Relaxed structures: P21/c Pb2O3(10-1) on F-43m TiNiSn(110)

1 cell of Pb2O3(10-1) on 2 of TiNiSn(110), with [010] along [001]; the film is strained by +4.1% and −1.8% in the plane and −0.4% along its normal. The learned potential PET-MAD placed the film on the substrate, for up to three pairs of terminations. DFT then relaxed up to 6 Å on each side of the interface, with the rest of the substrate held and the rest of the film rigid, and the same atoms of each slab alone.

The interface (22 Ni, 42 O, 28 Pb, 22 Sn and 22 Ti atoms), relaxed in r2SCAN+rVV10:
136
Lattice="0 5.8931 0 -8.3341 0 0 0 0 57.6" pbc="T T F"
Sn -8.333 2.871 6.729
Sn -4.166 2.871 6.729
Ni -6.25 4.353 7.004
Ni -2.083 4.353 7.004
Ti -8.333 5.792 7.016
Ti -4.166 5.792 7.016
Ti -6.248 2.945 8.921
Ti -2.081 2.945 8.921
Sn -6.25 0.012 8.991
Sn -2.083 0.012 8.991
Ni -4.167 1.463 8.952
Ni 0 1.463 8.952
Ti -8.333 0.003 11.05
Ti -4.166 0.003 11.05
Sn -4.167 2.948 11.028
Sn 0 2.948 11.028
Ni -6.25 4.418 11.047
Ni -2.083 4.418 11.047
Sn -6.251 0 13.113
Sn -2.084 0 13.113
Ni -4.167 1.473 13.113
Ni 0 1.473 13.113
Ti -6.251 2.947 13.113
Ti -2.084 2.947 13.113
Ti -4.167 0 15.196
Ti 0 0 15.196
Sn -4.167 2.947 15.196
Sn 0 2.947 15.196
Ni -6.251 4.42 15.196
Ni -2.084 4.42 15.196
Sn -6.251 0 17.28
Sn -2.084 0 17.28
Ni -4.167 1.473 17.28
Ni 0 1.473 17.28
Ti -6.251 2.947 17.28
Ti -2.084 2.947 17.28
Ti -4.167 0 19.363
Ti 0 0 19.363
Sn -4.167 2.947 19.363
Sn 0 2.947 19.363
Ni -6.251 4.42 19.363
Ni -2.084 4.42 19.363
Sn -6.251 0 21.447
Sn -2.084 0 21.447
Ni -4.167 1.473 21.447
Ni 0 1.473 21.447
Ti -6.251 2.947 21.447
Ti -2.084 2.947 21.447
Ti -8.309 0.002 23.524
Sn -4.177 2.938 23.544
Sn -0.004 2.952 23.527
Ni -6.251 4.433 23.544
Ni -2.095 4.398 23.491
Ti -4.193 5.89 23.522
Sn -2.094 5.882 25.491
Ni -0.002 1.474 25.604
Ti -2.09 2.911 25.647
Ti -6.283 2.956 25.627
Sn -6.23 0.021 25.666
Ni -4.149 1.514 25.689
Sn -8.308 3.066 27.626
Sn -4.263 3.221 27.622
Ni -2.068 4.361 27.575
Ti -0.249 0.153 27.809
Ni -6.305 4.604 27.797
Ti -3.843 0.291 27.897
O -2.006 0.161 28.63
O -7.281 5.788 29.021
O -4.329 1.581 29.061
Pb -6.672 2.032 30.445
Pb -2.359 1.992 30.91
Pb -4.839 4.977 31
Pb -0.442 4.875 31.077
O -0.253 1.231 31.441
O -6.77 4.121 31.639
O -5.517 0.906 32.112
O -3.869 3.64 32.609
O -2.675 0.804 32.888
O -0.903 4.006 33.287
Pb -4.473 1.81 33.77
Pb -0.331 1.852 33.872
Pb -2.714 4.789 34.132
Pb -6.694 4.849 34.162
O -6.299 2.612 34.582
O -4.559 5.741 34.856
O -3.203 2.893 35.242
O -1.75 5.842 35.822
O -0.395 2.783 36.238
O -7.102 5.482 36.473
Pb -6.63 1.815 36.92
Pb -2.233 1.854 36.945
Pb -0.543 4.735 37.324
Pb -4.484 4.769 37.358
O -4.007 1.103 37.801
O -2.381 3.807 38.032
O -1.022 0.75 38.442
O -7.912 3.698 39.032
O -6.551 0.849 39.417
O -4.887 4.044 39.674
Pb -4.429 1.811 40.112
Pb -0.041 1.79 40.143
Pb -6.673 4.798 40.515
Pb -2.285 4.776 40.546
O -1.826 2.545 40.986
O -0.159 5.741 41.242
O -7.137 2.893 41.628
O -5.685 5.842 42.208
O -4.329 2.783 42.624
O -2.702 5.482 42.859
Pb -2.23 1.815 43.306
Pb -6.168 1.854 43.331
Pb -4.478 4.735 43.71
Pb -0.085 4.769 43.743
O -7.941 1.103 44.187
O -6.315 3.807 44.418
O -4.956 0.75 44.828
O -3.513 3.698 45.417
O -2.152 0.849 45.803
O -0.454 4.055 45.984
Pb -0.052 1.81 46.495
Pb -3.945 1.765 46.574
Pb -2.222 4.785 46.845
Pb -6.188 4.682 46.963
O -5.666 2.49 47.539
O -4.048 5.636 47.67
O -2.578 2.895 47.929
O -1.204 0.133 48.372
O -8.139 3.062 48.922
O -6.452 5.57 49.301
Pb -6.27 1.933 49.845
Pb -1.685 2.047 49.763
Pb -0.097 5.006 49.882
Pb -3.952 5.033 49.993
O -3.507 1.237 50.35
O -1.812 4.028 50.663
O -0.123 1.014 50.847

The strained slab of P21/c Pb2O3(10-1) alone (42 O and 28 Pb atoms), relaxed in r2SCAN+rVV10:
70
Lattice="0 5.8931 0 -8.3341 0 0 0 0 34.56" pbc="T T F"
O -6.623 5.584 6.779
O -4.958 2.553 6.954
O -3.268 5.366 7.28
Pb -2.822 1.562 7.621
Pb -6.663 1.587 7.755
Pb -0.467 4.672 7.761
Pb -5.076 4.537 7.862
O -0.29 0.997 8.338
O -6.956 3.541 8.695
O -5.535 0.589 9.248
O -4.179 3.701 9.692
O -2.709 0.965 9.945
O -1.101 4.087 10.069
Pb -0.577 1.907 10.652
Pb -4.533 1.811 10.781
Pb -2.808 4.833 11.03
Pb -6.704 4.788 11.126
O -6.294 2.556 11.633
O -4.6 5.744 11.808
O -3.244 2.895 12.194
O -1.791 5.845 12.774
O -0.436 2.785 13.19
O -7.143 5.485 13.425
Pb -6.671 1.818 13.872
Pb -2.275 1.856 13.897
Pb -0.585 4.738 14.276
Pb -4.525 4.772 14.309
O -4.048 1.106 14.753
O -2.422 3.81 14.984
O -1.063 0.753 15.394
O -7.954 3.701 15.983
O -6.593 0.852 16.369
O -4.928 4.046 16.626
Pb -4.471 1.813 17.064
Pb -0.082 1.792 17.095
Pb -6.714 4.801 17.467
Pb -2.326 4.779 17.498
O -1.867 2.548 17.938
O -0.201 5.744 18.194
O -7.178 2.895 18.58
O -5.726 5.845 19.16
O -4.371 2.785 19.576
O -2.743 5.485 19.811
Pb -2.272 1.818 20.258
Pb -6.209 1.856 20.283
Pb -4.519 4.738 20.662
Pb -0.126 4.772 20.695
O -7.983 1.106 21.139
O -6.356 3.81 21.37
O -4.998 0.753 21.78
O -3.554 3.701 22.369
O -2.193 0.852 22.755
O -0.495 4.058 22.936
Pb -0.093 1.812 23.447
Pb -3.986 1.768 23.526
Pb -2.263 4.788 23.797
Pb -6.229 4.685 23.915
O -5.707 2.493 24.491
O -4.089 5.639 24.622
O -2.619 2.898 24.881
O -1.245 0.135 25.324
O -8.18 3.065 25.874
O -6.494 5.573 26.253
Pb -1.726 2.05 26.715
Pb -6.311 1.936 26.797
Pb -0.139 5.009 26.834
Pb -3.994 5.035 26.945
O -3.548 1.239 27.302
O -1.853 4.03 27.615
O -0.164 1.017 27.799
